Relaxed structures from a DFT study of an O vacancy near the interface of amorphous HfO2 on monolayer WSe2

They can include metastable forms and reference structures, such as a clean host or a free molecule. Learned potentials proposed many of the starting structures, and made any amorphous part.

A periodic cell (H8Hf50O103Se32W16), relaxed in r2SCAN+rVV10:
209
Lattice="13.1978 0 0 0 11.4296 0 0 0 20.1295" pbc="T T T"
Se 5.323 0.741 1.399
Se 6.954 3.529 1.541
Se 10.327 3.514 1.535
Se 5.29 6.443 1.527
Se 8.644 6.413 1.487
Se 10.338 9.259 1.543
Se 8.631 0.65 1.56
Se 11.974 0.688 1.562
Se 0.41 3.517 1.572
Se 3.682 3.497 1.627
Se 2.034 6.394 1.581
Se 11.965 6.375 1.553
Se 0.394 9.246 1.575
Se 7.042 9.323 1.576
Se 2.05 0.641 1.661
Se 3.641 9.348 1.656
W 5.346 2.443 3.249
W 8.658 2.592 3.178
W 11.946 2.577 3.238
W 0.39 5.423 3.236
W 10.286 5.434 3.181
W 3.692 5.471 3.228
W 6.983 5.5 3.156
W 5.346 8.345 3.197
W 8.703 8.294 3.192
W 11.947 8.282 3.226
W 10.345 11.139 3.219
W 6.84 11.277 3.228
W 2.018 2.569 3.277
W 2 8.287 3.26
W 0.349 11.121 3.277
W 3.858 11.274 3.288
Se 8.64 0.681 4.846
Se 7.013 3.568 4.814
Se 5.357 6.441 4.829
Se 8.636 6.391 4.842
Se 7.023 9.298 4.843
Se 2.062 0.643 4.927
Se 11.925 0.69 4.934
Se 0.371 3.539 4.926
Se 3.701 3.536 4.885
Se 10.268 3.546 4.865
Se 2.027 6.379 4.904
Se 11.915 6.371 4.886
Se 0.371 9.219 4.933
Se 10.303 9.245 4.893
Se 3.706 9.286 4.899
Se 5.43 0.747 5.144
H 2.947 5.741 7.034
H 5.963 6.481 7.008
O 5.443 3.435 7.286
H 8.404 7.087 7.303
H 0.346 0.327 7.479
O 0.97 2.102 7.747
O 3.559 6.051 7.719
O 10.992 2.44 7.822
O 0.084 10.864 7.757
O 6.211 6.194 7.905
Hf 5.982 1.671 7.987
O 8.327 7.733 8.022
O 2.758 9.411 8.201
O 4.014 0.964 8.269
O 7.991 1.304 8.446
O 13.095 5.04 8.475
Hf 12.693 3.167 8.57
O 1.038 7.638 8.561
Hf 5.019 4.65 8.758
O 11.9 8.61 8.904
O 10.629 6.373 8.994
Hf 3.029 7.528 9.044
O 6.014 11.17 8.967
Hf 2.399 1.888 9.062
Hf 0.653 9.624 9.096
O 3.166 3.825 9.212
O 5.043 8.636 9.186
Hf 9.892 1.967 9.313
Hf 9.952 8.241 9.304
Hf 4.062 10.504 9.266
Hf 12.681 6.692 9.497
Hf 6.712 7.465 9.462
O 8.756 3.678 9.599
O 5.811 2.82 9.692
O 9.843 11.125 9.712
O 2.085 11.413 9.824
O 8.064 9.155 9.902
Hf 7.782 11.198 9.888
O 4.415 6.363 10.095
O 0.786 2.843 10.216
O 11.657 1.281 10.349
O 11.297 3.612 10.29
O 6.559 5.326 10.267
Hf 9.891 5.144 10.543
O 1.878 6.196 10.6
O 2.261 9.033 10.637
O 8.817 7.001 10.767
O 13.022 10.512 10.936
Hf 7.244 3.313 11.011
Hf 2.293 4.246 11.047
O 8.343 1.399 11.112
O 3.16 2.123 11.143
O 13.164 7.931 11.148
O 10.495 8.935 11.236
O 4.303 10.731 11.349
Hf 11.124 11.028 11.34
O 11.554 6.023 11.361
O 6.393 7.842 11.58
O 7.046 10.469 11.73
Hf 12.571 2.563 11.776
Hf 1.664 10.915 11.827
Hf 5.288 6.057 11.895
O 8.819 4.339 12.09
Hf 1.788 7.667 12.102
Hf 8.423 8.696 12.074
O 6.251 1.879 12.329
O 0.764 4.173 12.345
O 3.77 4.732 12.294
Hf 4.361 1.212 12.396
O 3.841 7.812 12.534
O 0.748 1.212 12.609
O 6.287 4.378 12.631
Hf 11.735 7.587 12.6
Hf 5.285 9.351 12.663
O 11.301 1.061 12.871
O 9.345 10.641 12.923
Hf 7.569 0.521 13.117
O 1.374 9.408 13.183
O 2.907 0.129 13.342
O 11.639 3.63 13.287
O 0.451 6.928 13.487
O 9.809 8.092 13.554
O 7.172 8.89 13.731
O 12.023 9.444 13.695
O 5.537 11.233 13.688
O 8.602 2.219 13.799
O 3.695 2.469 13.939
Hf 7.942 4.227 13.922
O 5.314 6.325 14.045
Hf 13.113 4.986 14.053
O 8.075 6.237 14.11
O 11.389 6.166 14.13
Hf 10.548 2.275 14.273
Hf 4.419 4.324 14.339
Hf 1.86 1.545 14.391
O 2.827 5.532 14.592
Hf 10.343 9.906 14.647
O 4.865 8.952 14.723
O 0.62 3.092 14.751
O 6.361 3.9 15.126
Hf 0.429 9.376 15.105
O 7.456 0.172 15.169
O 9.614 4.216 15.226
Hf 9.778 6.521 15.237
Hf 6.699 7.474 15.152
Hf 3.573 7.233 15.262
O 1.148 11.296 15.434
O 10.043 0.479 15.505
O 2.219 8.667 15.729
Hf 5.659 10.627 15.676
O 9.956 8.46 16.04
O 11.541 2.501 16.062
O 13.164 5.177 16.058
O 11.83 10.257 16.143
O 2.282 2.124 16.398
O 5.248 6.922 16.435
O 4.297 4.012 16.46
O 7.955 6.598 16.538
O 6.772 9.158 16.522
O 13.121 7.907 16.581
Hf 0.282 3.269 16.823
O 4.058 11.211 16.841
Hf 8.426 0.804 16.876
O 8.036 2.791 16.968
Hf 6.253 3.68 17.143
O 10.363 5.86 17.078
O 2.977 6.624 17.11
Hf 11.532 0.605 17.194
Hf 10.156 3.751 17.272
Hf 1.932 0.21 17.364
O 6.605 0.138 17.568
O 0.132 1.266 17.645
Hf 12.434 6.203 17.776
Hf 1.706 8.051 17.791
Hf 10.55 9.032 17.939
O 9.031 10.58 17.86
O 10.053 1.698 17.973
Hf 3.235 3.16 17.975
O 11.963 4.113 18.081
O 1.48 3.897 18.227
O 1.334 10.004 18.191
O 5.291 2.422 18.325
Hf 4.7 6.587 18.321
O 6.37 5.2 18.355
Hf 8.084 6.424 18.489
Hf 7.191 9.523 18.465
Hf 4.892 0.445 18.697
O 2.994 1.222 18.797
O 0.803 6.689 18.836
O 6.449 7.635 18.823
O 11.419 7.591 18.793
O 8.848 8.262 18.773
O 11.623 10.643 18.774
O 9.018 4.554 18.876
O 3.59 8.214 18.91
O 3.711 4.935 19.111
H 12.52 10.432 19.087
H 2.802 5.207 19.349
H 4.076 8.961 19.323
O 5.436 10.091 19.274
H 8.645 3.963 19.549

A periodic cell (H8Hf50O103Se32W16, charge +2), relaxed in HSE06+D3(BJ):
209
Lattice="13.1978 0 0 0 11.4296 0 0 0 20.1295" pbc="T T T"
Se 5.309 0.744 1.642
Se 8.652 0.704 1.568
Se 11.958 0.712 1.613
Se 3.651 3.543 1.632
Se 0.391 3.561 1.603
Se 6.974 3.564 1.56
Se 10.322 3.557 1.573
Se 2.02 6.439 1.617
Se 5.29 6.443 1.587
Se 8.642 6.449 1.563
Se 11.953 6.428 1.584
Se 0.392 9.291 1.619
Se 7.025 9.3 1.607
Se 10.31 9.294 1.601
Se 2.014 0.702 1.654
Se 3.653 9.33 1.659
W 8.647 2.623 3.204
W 3.659 5.467 3.248
W 6.987 5.478 3.193
W 10.295 5.471 3.211
W 8.653 8.345 3.24
W 5.341 8.364 3.232
W 7.008 11.204 3.242
W 10.295 11.198 3.248
W 2.015 2.608 3.289
W 11.937 2.615 3.257
W 5.338 2.654 3.264
W 0.371 5.471 3.252
W 2.029 8.338 3.283
W 11.94 8.323 3.254
W 0.379 11.181 3.297
W 3.672 11.207 3.31
Se 5.34 6.438 4.833
Se 8.636 6.415 4.85
Se 5.377 0.749 4.922
Se 8.649 0.739 4.886
Se 11.919 0.721 4.926
Se 0.361 3.583 4.922
Se 3.666 3.577 4.915
Se 7.03 3.599 4.856
Se 10.271 3.582 4.878
Se 2.011 6.418 4.903
Se 11.915 6.416 4.903
Se 0.374 9.267 4.937
Se 3.701 9.279 4.931
Se 7 9.295 4.893
Se 10.292 9.29 4.906
Se 2.019 0.712 4.96
H 5.923 6.495 7.021
H 2.858 5.67 7.16
O 5.436 3.422 7.281
H 8.391 7.036 7.354
H 0.335 0.331 7.541
O 3.547 6.049 7.714
O 0.088 10.848 7.742
O 0.96 2.108 7.754
O 10.985 2.447 7.825
O 6.2 6.195 7.898
O 8.31 7.719 8.028
Hf 5.964 1.696 8.067
O 2.749 9.409 8.202
O 3.999 0.966 8.255
O 7.975 1.304 8.443
O 13.077 5.047 8.449
Hf 12.681 3.178 8.581
O 1.036 7.632 8.572
Hf 5.01 4.662 8.759
O 11.885 8.59 8.897
O 10.608 6.36 8.987
O 6.002 11.178 8.968
Hf 2.388 1.896 9.072
Hf 3.026 7.536 9.058
Hf 0.642 9.612 9.101
O 3.166 3.834 9.219
O 5.029 8.65 9.166
Hf 9.886 1.972 9.318
Hf 9.934 8.222 9.316
Hf 4.045 10.51 9.27
Hf 12.659 6.69 9.486
Hf 6.679 7.475 9.469
O 8.751 3.676 9.616
O 5.799 2.823 9.703
O 9.831 11.147 9.716
O 2.086 11.422 9.832
O 8.056 9.153 9.893
Hf 7.778 11.194 9.887
O 4.456 6.388 10.077
O 0.784 2.856 10.217
O 11.296 3.619 10.29
O 6.544 5.305 10.271
O 11.646 1.293 10.355
Hf 9.889 5.146 10.55
O 1.927 6.199 10.615
O 2.262 9.04 10.633
O 8.824 7.007 10.776
O 13.014 10.519 10.929
Hf 7.248 3.328 11.034
O 8.327 1.398 11.109
O 3.16 2.136 11.143
Hf 2.299 4.24 11.069
O 13.171 7.924 11.136
O 10.489 8.948 11.235
O 11.549 6.042 11.344
O 4.314 10.739 11.346
Hf 11.116 11.04 11.337
O 6.391 7.846 11.571
O 7.061 10.467 11.73
Hf 12.572 2.564 11.782
Hf 1.645 10.922 11.832
Hf 5.286 6.061 11.903
O 8.808 4.339 12.096
Hf 1.788 7.672 12.097
Hf 8.43 8.703 12.075
O 6.246 1.889 12.331
O 3.784 4.734 12.302
Hf 4.358 1.215 12.398
O 0.768 4.167 12.356
O 3.844 7.813 12.534
O 0.741 1.214 12.627
Hf 11.745 7.592 12.597
O 6.291 4.388 12.656
Hf 5.289 9.354 12.655
O 11.296 1.07 12.87
O 9.352 10.644 12.926
Hf 7.575 0.532 13.102
O 1.374 9.412 13.186
O 2.899 0.144 13.332
O 11.647 3.628 13.292
O 0.46 6.908 13.467
O 9.817 8.102 13.559
O 7.169 8.889 13.721
O 12.034 9.431 13.711
O 5.54 11.237 13.675
O 8.606 2.228 13.803
O 3.699 2.471 13.946
Hf 7.945 4.233 13.938
O 5.325 6.336 14.042
Hf 13.112 4.983 14.056
O 8.088 6.239 14.125
O 11.396 6.175 14.123
Hf 10.552 2.281 14.274
Hf 4.44 4.323 14.347
Hf 1.866 1.557 14.397
O 2.871 5.529 14.625
Hf 10.355 9.909 14.642
O 4.873 8.958 14.716
O 0.631 3.101 14.775
Hf 6.702 7.48 15.137
Hf 0.441 9.392 15.107
O 7.465 0.17 15.151
O 6.375 3.925 15.16
O 9.619 4.215 15.236
Hf 9.791 6.535 15.232
Hf 3.587 7.244 15.262
O 10.051 0.488 15.509
O 1.168 11.303 15.453
Hf 5.671 10.636 15.649
O 2.22 8.667 15.737
O 9.969 8.473 16.043
O 11.545 2.511 16.072
O 13.167 5.186 16.067
O 11.834 10.275 16.145
O 2.289 2.122 16.421
O 5.261 6.923 16.43
O 4.316 3.975 16.481
O 7.969 6.638 16.537
O 6.762 9.167 16.513
O 13.133 7.929 16.597
Hf 0.284 3.287 16.837
Hf 8.432 0.817 16.852
O 4.08 11.209 16.867
O 8.033 2.794 16.997
O 10.37 5.868 17.074
O 3.001 6.662 17.129
Hf 11.532 0.621 17.189
Hf 6.255 3.68 17.169
Hf 10.166 3.763 17.277
Hf 1.91 0.229 17.385
O 6.6 0.146 17.519
O 0.13 1.278 17.661
Hf 12.438 6.227 17.772
Hf 1.709 8.072 17.793
Hf 10.547 9.046 17.937
O 9.015 10.594 17.863
O 10.051 1.703 17.969
Hf 3.24 3.158 17.99
O 11.967 4.133 18.088
O 1.492 3.892 18.247
O 1.345 10.018 18.225
Hf 4.714 6.606 18.311
O 5.306 2.426 18.395
O 6.383 5.22 18.358
Hf 7.203 9.54 18.431
Hf 8.088 6.451 18.465
Hf 4.901 0.445 18.642
O 3.01 1.217 18.818
O 0.804 6.711 18.839
O 11.41 7.605 18.794
O 6.452 7.659 18.838
O 8.845 8.289 18.798
O 11.624 10.651 18.778
O 9.029 4.595 18.891
O 3.62 8.242 18.922
H 12.536 10.424 19.021
O 3.708 4.96 19.119
H 2.783 5.232 19.261
H 4.08 8.97 19.368
O 5.553 10.201 19.395
H 8.644 3.997 19.541

A periodic cell (H8Hf50O103Se32W16, charge +1, net moment 1 μB), relaxed in HSE06+D3(BJ):
209
Lattice="13.1978 0 0 0 11.4296 0 0 0 20.1295" pbc="T T T"
Se 7.024 3.556 1.543
Se 8.695 6.444 1.536
Se 2.071 0.697 1.63
Se 5.362 0.726 1.612
Se 8.709 0.708 1.552
Se 12.008 0.709 1.59
Se 3.703 3.533 1.616
Se 0.441 3.559 1.588
Se 10.373 3.555 1.555
Se 2.07 6.431 1.605
Se 5.333 6.43 1.568
Se 12.011 6.419 1.577
Se 0.444 9.283 1.601
Se 3.696 9.328 1.63
Se 7.057 9.315 1.566
Se 10.366 9.296 1.571
W 5.389 2.638 3.244
W 8.7 2.621 3.19
W 11.987 2.612 3.24
W 0.424 5.464 3.244
W 3.709 5.459 3.234
W 7.037 5.476 3.17
W 10.345 5.469 3.194
W 8.7 8.346 3.2
W 11.989 8.32 3.234
W 5.382 8.36 3.201
W 7.059 11.21 3.221
W 10.346 11.194 3.229
W 2.065 2.601 3.27
W 2.082 8.334 3.266
W 0.43 11.178 3.273
W 3.728 11.2 3.289
Se 7.076 3.597 4.838
Se 5.392 6.437 4.811
Se 8.682 6.424 4.823
Se 2.07 0.704 4.939
Se 5.428 0.742 4.907
Se 8.702 0.735 4.871
Se 11.971 0.715 4.905
Se 0.413 3.574 4.908
Se 3.717 3.567 4.895
Se 10.322 3.582 4.863
Se 2.064 6.415 4.889
Se 11.963 6.415 4.888
Se 0.422 9.265 4.916
Se 3.754 9.273 4.912
Se 7.047 9.291 4.854
Se 10.334 9.282 4.879
H 5.919 6.516 7.024
H 2.859 5.7 7.139
O 5.438 3.444 7.278
H 8.367 7.086 7.338
H 0.323 0.334 7.529
O 3.537 6.068 7.713
O 0.078 10.847 7.717
O 0.928 2.115 7.755
O 10.952 2.455 7.824
O 6.189 6.213 7.901
O 8.278 7.768 8.012
Hf 5.946 1.712 8.062
O 3.976 0.981 8.236
O 2.734 9.406 8.19
O 7.947 1.311 8.433
O 13.026 5.042 8.464
Hf 12.644 3.167 8.599
O 1.009 7.634 8.57
Hf 4.996 4.678 8.761
O 11.858 8.612 8.892
O 10.567 6.39 8.959
O 5.975 11.196 8.97
Hf 2.369 1.912 9.063
Hf 3.003 7.543 9.069
Hf 0.617 9.616 9.088
O 3.148 3.846 9.213
O 5.008 8.658 9.192
Hf 9.857 1.979 9.326
Hf 9.899 8.255 9.311
Hf 4.024 10.518 9.255
Hf 12.614 6.703 9.478
Hf 6.675 7.48 9.482
O 8.714 3.687 9.592
O 5.773 2.834 9.703
O 9.803 11.162 9.719
O 2.065 0 9.809
O 8.021 9.178 9.899
Hf 7.746 11.216 9.905
O 4.431 6.386 10.075
O 0.762 2.869 10.223
O 11.649 1.298 10.323
O 11.245 3.617 10.301
O 6.524 5.324 10.266
Hf 9.842 5.164 10.517
O 1.903 6.206 10.617
O 2.223 9.047 10.624
O 8.773 7.027 10.737
O 12.996 10.525 10.908
Hf 7.232 3.319 11.033
O 8.312 1.425 11.091
O 3.134 2.136 11.126
Hf 2.267 4.249 11.069
O 13.136 7.92 11.136
O 10.447 8.97 11.225
O 11.499 6.059 11.31
O 4.279 10.742 11.328
Hf 11.105 11.055 11.331
O 6.374 7.853 11.593
O 7.029 10.493 11.741
Hf 12.543 2.576 11.796
Hf 1.627 10.942 11.81
Hf 5.253 6.067 11.906
O 8.777 4.371 12.07
Hf 1.746 7.678 12.096
Hf 8.402 8.732 12.088
O 6.233 1.87 12.325
O 3.756 4.735 12.296
Hf 4.339 1.223 12.38
O 0.756 4.173 12.377
O 3.819 7.805 12.483
O 0.711 1.213 12.629
O 6.254 4.384 12.634
Hf 11.702 7.588 12.6
Hf 5.247 9.355 12.629
O 11.254 1.1 12.825
O 9.291 10.65 12.954
Hf 7.538 0.529 13.183
O 1.35 9.435 13.172
O 2.884 0.147 13.307
O 11.655 3.625 13.319
O 0.428 6.923 13.48
O 9.769 8.087 13.528
O 11.982 9.442 13.646
O 8.562 2.242 13.749
O 7.123 8.942 13.744
O 5.506 11.238 13.653
O 3.675 2.463 13.93
Hf 7.918 4.245 13.914
Hf 13.102 4.977 14.099
O 11.377 6.161 14.103
O 5.279 6.324 14.071
O 8.026 6.252 14.109
Hf 10.5 2.278 14.284
Hf 4.417 4.308 14.34
Hf 1.851 1.542 14.407
O 2.821 5.501 14.618
O 4.787 8.927 14.689
Hf 10.335 9.942 14.675
O 0.61 3.087 14.809
O 6.355 3.894 15.113
Hf 6.659 7.516 15.135
Hf 0.391 9.434 15.057
O 9.59 4.217 15.191
Hf 9.76 6.515 15.203
O 7.333 0.275 15.294
Hf 3.528 7.196 15.298
O 10.029 0.541 15.411
O 1.229 11.254 15.431
Hf 5.554 10.623 15.609
O 2.024 8.49 15.756
O 10.105 8.402 15.975
O 11.922 10.356 15.98
O 11.484 2.505 16.094
O 13.112 5.177 16.118
O 2.283 2.091 16.409
O 4.314 3.989 16.455
O 7.957 6.735 16.493
O 5.231 7.026 16.464
O 6.762 9.29 16.562
O 3.957 11.129 16.768
O 8.077 2.79 16.942
Hf 0.239 3.223 16.869
O 12.844 8.032 16.86
Hf 8.419 0.768 17.005
Hf 6.276 3.648 17.119
O 10.275 5.833 17.081
O 2.98 6.599 17.15
Hf 11.417 0.532 17.216
Hf 10.116 3.715 17.267
Hf 1.917 0.204 17.407
O 9.63 10.631 17.506
O 0.089 1.212 17.615
Hf 1.672 8.007 17.843
Hf 10.84 8.896 17.84
Hf 12.375 6.117 17.902
O 10.024 1.73 18.036
Hf 3.254 3.111 17.96
O 11.922 4.074 18.138
O 5.332 2.418 18.331
O 1.486 3.818 18.258
O 6.448 5.217 18.253
Hf 4.731 6.562 18.325
O 1.396 9.968 18.26
Hf 8.199 6.468 18.407
O 7.19 0.133 18.453
Hf 5.03 0.382 18.458
Hf 7.161 9.463 18.528
O 8.899 8.362 18.642
O 11.897 10.486 18.696
O 3.087 1.187 18.765
H 12.855 10.335 18.816
O 9.025 4.578 18.909
O 0.791 6.631 18.883
O 6.5 7.571 18.916
O 11.259 7.371 18.954
O 3.558 8.123 18.994
O 3.733 4.906 19.11
O 5.298 9.997 19.144
H 4.09 8.937 19.203
H 2.808 5.176 19.252
H 8.563 3.999 19.524

A periodic cell (H8Hf50O103Se32W16), relaxed in HSE06+D3(BJ):
209
Lattice="13.1978 0 0 0 11.4296 0 0 0 20.1295" pbc="T T T"
Se 8.688 6.433 1.544
Se 2.068 0.684 1.627
Se 5.359 0.712 1.618
Se 8.703 0.697 1.56
Se 11.999 0.697 1.593
Se 0.433 3.547 1.588
Se 3.7 3.523 1.614
Se 7.019 3.543 1.551
Se 10.365 3.543 1.559
Se 2.065 6.42 1.604
Se 5.33 6.415 1.573
Se 12.001 6.408 1.576
Se 0.436 9.272 1.6
Se 3.695 9.317 1.623
Se 7.046 9.303 1.572
Se 10.356 9.284 1.576
W 5.382 2.625 3.247
W 8.696 2.608 3.198
W 11.98 2.601 3.243
W 3.702 5.446 3.235
W 0.417 5.454 3.242
W 7.031 5.464 3.179
W 10.339 5.458 3.199
W 5.373 8.346 3.205
W 8.692 8.334 3.207
W 11.982 8.309 3.236
W 7.053 11.199 3.228
W 10.34 11.183 3.236
W 2.06 2.589 3.268
W 2.077 8.324 3.263
W 0.425 11.167 3.273
W 3.723 11.187 3.289
Se 7.069 3.582 4.844
Se 5.382 6.424 4.816
Se 8.677 6.411 4.83
Se 2.065 0.693 4.938
Se 5.419 0.729 4.912
Se 8.696 0.723 4.879
Se 11.968 0.704 4.909
Se 0.41 3.563 4.907
Se 3.709 3.554 4.896
Se 10.318 3.57 4.869
Se 2.057 6.405 4.887
Se 11.959 6.404 4.89
Se 0.418 9.253 4.915
Se 3.745 9.261 4.913
Se 7.038 9.278 4.86
Se 10.328 9.27 4.884
H 5.887 6.545 7.031
H 2.836 5.7 7.166
O 5.43 3.45 7.272
H 8.387 7.053 7.338
H 0.337 0.336 7.543
O 3.531 6.077 7.711
O 0.091 10.847 7.72
O 0.933 2.111 7.765
O 10.957 2.473 7.821
O 6.174 6.231 7.898
O 8.302 7.744 8.003
Hf 5.946 1.723 8.064
O 3.983 0.985 8.248
O 2.747 9.413 8.197
O 7.95 1.324 8.423
O 13.044 5.038 8.479
Hf 12.652 3.164 8.612
O 1.019 7.641 8.573
Hf 4.993 4.688 8.762
O 11.877 8.61 8.888
O 5.986 11.192 8.948
O 10.594 6.387 8.971
Hf 2.375 1.912 9.078
Hf 3.007 7.548 9.083
Hf 0.626 9.622 9.102
O 3.149 3.85 9.209
O 5.014 8.648 9.204
Hf 9.867 1.991 9.328
Hf 9.922 8.251 9.303
Hf 4.037 10.518 9.267
Hf 12.639 6.701 9.499
Hf 6.702 7.478 9.484
O 8.729 3.702 9.591
O 5.782 2.854 9.695
O 9.815 11.171 9.703
O 2.072 0 9.821
O 8.039 9.18 9.867
Hf 7.758 11.216 9.882
O 4.397 6.359 10.093
O 0.775 2.873 10.232
O 11.667 1.307 10.299
O 11.255 3.623 10.31
O 6.529 5.345 10.251
Hf 9.857 5.17 10.538
O 1.871 6.21 10.62
O 2.234 9.046 10.628
O 8.774 7.03 10.722
O 13 10.533 10.913
Hf 7.243 3.333 11.03
O 8.333 1.43 11.072
O 3.147 2.145 11.125
Hf 2.275 4.259 11.074
O 13.139 7.936 11.147
O 10.462 8.967 11.209
O 11.509 6.068 11.328
O 4.293 10.754 11.332
Hf 11.104 11.07 11.329
O 6.373 7.857 11.58
O 7.046 10.494 11.711
Hf 12.552 2.583 11.804
Hf 1.63 10.946 11.829
Hf 5.253 6.073 11.914
O 8.782 4.379 12.076
Hf 1.746 7.687 12.111
Hf 8.421 8.736 12.074
O 6.245 1.883 12.293
O 3.753 4.743 12.311
Hf 4.349 1.242 12.393
O 0.775 4.175 12.39
O 3.82 7.815 12.495
O 0.714 1.212 12.639
O 6.263 4.395 12.612
Hf 11.703 7.606 12.62
Hf 5.262 9.368 12.641
O 11.244 1.15 12.785
O 9.334 10.651 12.901
Hf 7.583 0.529 13.133
O 1.34 9.437 13.173
O 2.895 0.152 13.314
O 11.674 3.647 13.321
O 0.432 6.938 13.497
O 9.76 8.077 13.513
O 5.544 11.278 13.637
O 8.559 2.257 13.736
O 7.141 8.941 13.714
O 11.958 9.457 13.672
O 3.664 2.475 13.932
Hf 7.891 4.244 13.925
Hf 13.115 4.982 14.114
O 8.013 6.246 14.108
O 11.388 6.17 14.115
O 5.278 6.329 14.069
Hf 10.496 2.312 14.282
Hf 1.848 1.535 14.43
Hf 4.384 4.321 14.371
O 2.81 5.535 14.623
O 4.817 8.958 14.676
Hf 10.301 9.964 14.715
O 0.605 3.078 14.819
O 6.321 3.895 15.111
Hf 6.657 7.547 15.124
Hf 0.368 9.419 15.086
O 7.529 0.117 15.173
O 9.587 4.228 15.177
Hf 9.75 6.494 15.197
O 10.132 0.57 15.349
Hf 3.539 7.243 15.28
O 1.218 11.246 15.43
Hf 5.631 10.716 15.603
O 2.052 8.532 15.758
O 10.13 8.365 15.96
O 11.906 10.304 16.027
O 11.467 2.543 16.112
O 13.111 5.162 16.127
O 2.263 2.087 16.431
O 4.282 3.936 16.472
O 7.956 6.785 16.474
O 5.229 7.065 16.451
O 6.766 9.325 16.57
O 12.894 8.005 16.821
O 3.989 11.128 16.766
O 8.093 2.803 16.904
Hf 0.228 3.196 16.891
Hf 8.28 0.749 17.01
Hf 6.242 3.532 17.115
O 10.23 5.823 17.101
O 2.984 6.603 17.123
Hf 11.367 0.552 17.181
Hf 10.096 3.698 17.285
Hf 1.963 0.176 17.403
O 9.573 10.605 17.354
O 0.067 1.185 17.585
Hf 1.684 8.007 17.835
Hf 10.802 8.909 17.821
Hf 12.381 6.119 17.892
O 9.975 1.706 18.041
Hf 3.233 3.101 18.014
O 11.907 4.083 18.157
O 6.445 5.185 18.162
O 1.453 3.787 18.304
Hf 4.736 6.541 18.296
O 1.38 9.96 18.263
Hf 5.139 0.459 18.394
Hf 8.186 6.446 18.371
O 5.284 2.513 18.534
Hf 7.14 9.453 18.541
O 8.896 8.346 18.644
O 7.289 0.099 18.651
O 11.805 10.517 18.708
O 3.108 1.167 18.758
H 12.761 10.383 18.837
O 9.001 4.566 18.934
O 0.801 6.62 18.873
O 11.289 7.399 18.933
O 6.496 7.537 18.931
O 3.582 8.118 18.981
O 3.682 4.938 19.116
H 4.121 8.946 19.141
O 5.281 10.023 19.077
H 2.756 5.227 19.21
H 8.507 3.99 19.524
